Relaxed point defects in Y2LaPt (Pnma)

Each is one defect in a periodic cell, named by the atoms that it adds and removes. Nearby atoms may have rearranged, and its site needn't be the most stable one. Unless it was free, the lattice is the bulk crystal's, which may come from another functional.

One interstitial H atom (HLa4Pt4Y8, net moment 2.3 μB), relaxed in r2SCAN with the lattice free:
17
Lattice="-0.0123 0.095 6.5697 7.1989 -0.0091 -0.0133 -0.0114 10.1111 0.1352" pbc="T T T"
Pt 2.722 2.661 0.536
La 6.955 7.56 1
Y 4.774 0.71 1.099
Y 4.83 4.431 1.214
Y 1.204 0.67 2.12
Y 1.181 4.396 2.189
La 3.338 7.606 2.469
Pt 6.329 2.463 2.838
Pt 0.831 7.737 3.848
La 3.828 2.533 4.229
Y 5.98 5.785 4.489
Y 5.903 9.495 4.599
H 4.359 0.579 5.462
Y 2.33 5.766 5.46
Y 2.426 9.488 5.54
La 0.26 2.627 5.673
Pt 4.434 7.456 6.237
